Relaxed surfaces of Sr3Ga2O6 (I4/mmm)

Miller indices refer to the conventional cell with roughly a = 3.9 Å, c = 20.1 Å. A slab's termination, or an adsorbate's site, needn't be the most stable one. Unless it was free, the lattice is the bulk crystal's, which may come from another functional.

A (101) slab (4 Ga, 12 O and 6 Sr atoms), relaxed in r2SCAN:
22
Lattice="3.8509 0 0 -1.9254 10.2666 0 0 0 22.3258" pbc="T T F"
O 0 2.099 7.59
Ga 1.925 2.546 7.911
O 1.925 4.288 8.442
Sr 1.925 6.668 8.781
O 0 8.449 8.913
Sr 1.925 10.248 9.151
O 1.925 1.57 9.549
Sr 0 3.64 9.977
O 0 6.061 10.483
Ga 0 7.929 10.785
O 1.925 8.309 10.894
O 0 1.235 11.432
Ga 1.925 1.616 11.541
O 1.925 3.483 11.843
Sr 1.925 5.904 12.348
O 0 7.975 12.777
Sr 1.925 9.563 13.175
O 1.925 1.095 13.413
Sr 0 2.876 13.545
O 0 5.256 13.884
Ga 0 6.999 14.415
O 1.925 7.445 14.736

A (101) slab with F added as an adsorbate (1 F, 8 Ga, 24 O and 12 Sr atoms, net moment 1 μB), relaxed in r2SCAN with the first 22 atoms held:
45
Lattice="7.7018 0 0 -1.9254 10.2666 0 0 0 22.3258" pbc="T T F"
O 0 2.099 6.34
O 3.851 2.099 6.34
Ga 1.925 2.546 6.661
Ga 5.776 2.546 6.661
O 1.925 4.288 7.192
O 5.776 4.288 7.192
Sr 1.925 6.668 7.531
Sr 5.776 6.668 7.531
O 0 8.449 7.663
O 3.851 8.449 7.663
Sr 1.925 10.248 7.901
Sr 5.776 10.248 7.901
O 1.925 1.57 8.299
O 5.776 1.57 8.299
Sr 0 3.64 8.727
Sr 3.851 3.64 8.727
O 0 6.061 9.233
O 3.851 6.061 9.233
Ga 0 7.929 9.535
Ga 3.851 7.929 9.535
O 1.925 8.309 9.644
O 5.776 8.309 9.644
O 0.006 1.208 10.184
O 3.854 1.268 10.205
Ga 1.916 1.644 10.295
Ga 5.796 1.609 10.298
O 1.886 3.518 10.597
O 5.842 3.481 10.577
Sr 5.831 5.868 10.989
Sr 1.943 5.953 11.175
O 3.933 7.942 11.497
O -0.02 7.959 11.489
Sr 1.863 9.591 12.046
Sr 5.811 9.646 12.03
O 5.797 1.117 12.178
O 1.908 1.16 12.166
Sr 3.874 2.833 12.305
Sr 0.01 2.961 12.313
O 4.006 5.165 12.569
O 0.037 5.412 12.768
Ga 4.106 6.863 13.179
Ga -0.225 7.16 13.215
O 2.429 7.525 13.311
O 5.704 7.517 13.634
F 0.302 8.712 14.053

A (101) slab with F added as an adsorbate (1 F, 8 Ga, 24 O and 12 Sr atoms, net moment 1 μB), relaxed in r2SCAN with the first 22 atoms held:
45
Lattice="7.7018 0 0 -1.9254 10.2666 0 0 0 22.3258" pbc="T T F"
O 0 2.099 6.34
O 3.851 2.099 6.34
Ga 1.925 2.546 6.661
Ga 5.776 2.546 6.661
O 1.925 4.288 7.192
O 5.776 4.288 7.192
Sr 1.925 6.668 7.531
Sr 5.776 6.668 7.531
O 0 8.449 7.663
O 3.851 8.449 7.663
Sr 1.925 10.248 7.901
Sr 5.776 10.248 7.901
O 1.925 1.57 8.299
O 5.776 1.57 8.299
Sr 0 3.64 8.727
Sr 3.851 3.64 8.727
O 0 6.061 9.233
O 3.851 6.061 9.233
Ga 0 7.929 9.535
Ga 3.851 7.929 9.535
O 1.925 8.309 9.644
O 5.776 8.309 9.644
O 0.033 1.256 10.144
O 3.817 1.259 10.141
Ga 5.778 1.636 10.25
Ga 1.923 1.692 10.373
O 1.927 3.531 10.538
O 5.777 3.471 10.605
Sr 1.928 5.867 11.088
Sr 5.772 5.878 11.113
O -0.003 8.006 11.503
O 3.85 7.983 11.505
O 5.769 0.882 11.948
Sr 1.914 9.56 11.924
Sr 5.785 9.563 11.924
O 1.928 1.093 12.177
Sr -0.128 2.933 12.53
Sr 3.973 2.923 12.533
O 0.026 5.314 12.587
O 3.82 5.306 12.599
Ga 0.008 7.027 13.152
Ga 3.841 7.023 13.154
O 5.777 7.475 13.44
O 1.919 7.498 13.465
F 5.776 2.962 13.976

A (101) slab with F added as an adsorbate (1 F, 8 Ga, 24 O and 12 Sr atoms, net moment 1 μB), relaxed in r2SCAN with the first 22 atoms held:
45
Lattice="7.7018 0 0 -1.9254 10.2666 0 0 0 22.3258" pbc="T T F"
O 0 2.099 6.34
O 3.851 2.099 6.34
Ga 1.925 2.546 6.661
Ga 5.776 2.546 6.661
O 1.925 4.288 7.192
O 5.776 4.288 7.192
Sr 1.925 6.668 7.531
Sr 5.776 6.668 7.531
O 0 8.449 7.663
O 3.851 8.449 7.663
Sr 1.925 10.248 7.901
Sr 5.776 10.248 7.901
O 1.925 1.57 8.299
O 5.776 1.57 8.299
Sr 0 3.64 8.727
Sr 3.851 3.64 8.727
O 0 6.061 9.233
O 3.851 6.061 9.233
Ga 0 7.929 9.535
Ga 3.851 7.929 9.535
O 1.925 8.309 9.644
O 5.776 8.309 9.644
O 3.812 1.244 10.139
O 0.03 1.241 10.235
Ga 1.892 1.664 10.199
Ga 5.812 1.619 10.3
O 1.929 3.483 10.601
O 5.756 3.477 10.572
Sr 1.928 5.884 11.122
Sr 5.786 5.922 11.098
O 3.898 7.923 11.533
O 0.002 7.956 11.544
O 2.263 0.98 11.944
Sr 2.012 9.437 11.956
O 5.703 1.042 12.081
Sr 5.791 9.59 12.116
Sr 3.904 2.883 12.313
Sr -0.03 2.855 12.432
O -0.001 5.24 12.632
O 3.872 5.222 12.627
Ga 3.881 6.95 13.189
Ga -0.002 6.969 13.181
O 1.953 7.382 13.477
O 5.782 7.386 13.506
F 0.527 1.048 13.759

A (101) slab (8 Ga, 24 O and 12 Sr atoms), relaxed in r2SCAN with the first 22 atoms held:
44
Lattice="7.7018 0 0 -1.9254 10.2666 0 0 0 22.3258" pbc="T T F"
O 0 2.099 6.34
O 3.851 2.099 6.34
Ga 1.925 2.546 6.661
Ga 5.776 2.546 6.661
O 1.925 4.288 7.192
O 5.776 4.288 7.192
Sr 1.925 6.668 7.531
Sr 5.776 6.668 7.531
O 0 8.449 7.663
O 3.851 8.449 7.663
Sr 1.925 10.248 7.901
Sr 5.776 10.248 7.901
O 1.925 1.57 8.299
O 5.776 1.57 8.299
Sr 0 3.64 8.727
Sr 3.851 3.64 8.727
O 0 6.061 9.233
O 3.851 6.061 9.233
Ga 0 7.929 9.535
Ga 3.851 7.929 9.535
O 1.925 8.309 9.644
O 5.776 8.309 9.644
O 0 1.236 10.182
O 3.85 1.239 10.182
Ga 1.924 1.617 10.292
Ga 5.776 1.617 10.292
O 1.924 3.484 10.595
O 5.776 3.484 10.593
Sr 1.921 5.905 11.098
Sr 5.773 5.905 11.098
O 0.003 7.976 11.527
O 3.854 7.976 11.528
Sr 1.924 9.565 11.923
Sr 5.778 9.563 11.925
O 1.926 1.095 12.162
O 5.776 1.095 12.163
Sr -0.002 2.875 12.297
Sr 3.849 2.878 12.294
O 0 5.255 12.635
O 3.855 5.259 12.632
Ga -0.009 6.997 13.163
Ga 3.844 7 13.164
O 1.924 7.44 13.481
O 5.778 7.446 13.487

A (101) slab (8 Ga, 24 O and 12 Sr atoms), relaxed in HSE06+D4 with the first 22 atoms held:
44
Lattice="7.7018 0 0 -1.9254 10.2666 0 0 0 22.3258" pbc="T T F"
O 0 2.099 6.34
O 3.851 2.099 6.34
Ga 1.925 2.546 6.661
Ga 5.776 2.546 6.661
O 1.925 4.288 7.192
O 5.776 4.288 7.192
Sr 1.925 6.668 7.531
Sr 5.776 6.668 7.531
O 0 8.449 7.663
O 3.851 8.449 7.663
Sr 1.925 10.248 7.901
Sr 5.776 10.248 7.901
O 1.925 1.57 8.299
O 5.776 1.57 8.299
Sr 0 3.64 8.727
Sr 3.851 3.64 8.727
O 0 6.061 9.233
O 3.851 6.061 9.233
Ga 0 7.929 9.535
Ga 3.851 7.929 9.535
O 1.925 8.309 9.644
O 5.776 8.309 9.644
O 0 1.237 10.166
O 3.851 1.237 10.166
Ga 1.925 1.621 10.275
Ga 5.776 1.621 10.275
O 1.925 3.486 10.57
O 5.776 3.486 10.57
Sr 1.925 5.891 11.066
Sr 5.776 5.891 11.066
O 0 8.014 11.508
O 3.851 8.014 11.508
Sr 1.925 9.571 11.901
Sr 5.776 9.571 11.901
O 1.925 1.108 12.139
O 5.776 1.108 12.139
Sr 0 2.882 12.259
Sr 3.851 2.882 12.259
O 0 5.264 12.576
O 3.851 5.264 12.576
Ga 0 7.003 13.111
Ga 3.851 7.003 13.111
O 1.925 7.438 13.451
O 5.776 7.438 13.451

A (101) slab with F added as an adsorbate (1 F, 8 Ga, 24 O and 12 Sr atoms, net moment 1 μB), relaxed in HSE06+D4 with the first 22 atoms held:
45
Lattice="7.7018 0 0 -1.9254 10.2666 0 0 0 22.3258" pbc="T T F"
O 0 2.099 6.34
O 3.851 2.099 6.34
Ga 1.925 2.546 6.661
Ga 5.776 2.546 6.661
O 1.925 4.288 7.192
O 5.776 4.288 7.192
Sr 1.925 6.668 7.531
Sr 5.776 6.668 7.531
O 0 8.449 7.663
O 3.851 8.449 7.663
Sr 1.925 10.248 7.901
Sr 5.776 10.248 7.901
O 1.925 1.57 8.299
O 5.776 1.57 8.299
Sr 0 3.64 8.727
Sr 3.851 3.64 8.727
O 0 6.061 9.233
O 3.851 6.061 9.233
Ga 0 7.929 9.535
Ga 3.851 7.929 9.535
O 1.925 8.309 9.644
O 5.776 8.309 9.644
O 0.004 1.215 10.166
O 3.852 1.275 10.186
Ga 1.914 1.648 10.277
Ga 5.794 1.616 10.276
O 1.884 3.52 10.581
O 5.843 3.484 10.553
Sr 5.832 5.852 10.943
Sr 1.938 5.947 11.146
O -0.018 7.989 11.483
O 3.9 7.957 11.493
Sr 1.861 9.599 12.006
Sr 5.787 9.643 11.968
O 5.792 1.123 12.145
O 1.906 1.156 12.137
Sr 3.872 2.836 12.267
Sr 0.008 2.958 12.277
O 4.01 5.165 12.526
O 0.027 5.413 12.718
Ga 4.132 6.863 13.112
Ga -0.247 7.153 13.18
O 2.451 7.534 13.266
O 5.701 7.538 13.603
F 0.36 8.602 14.113
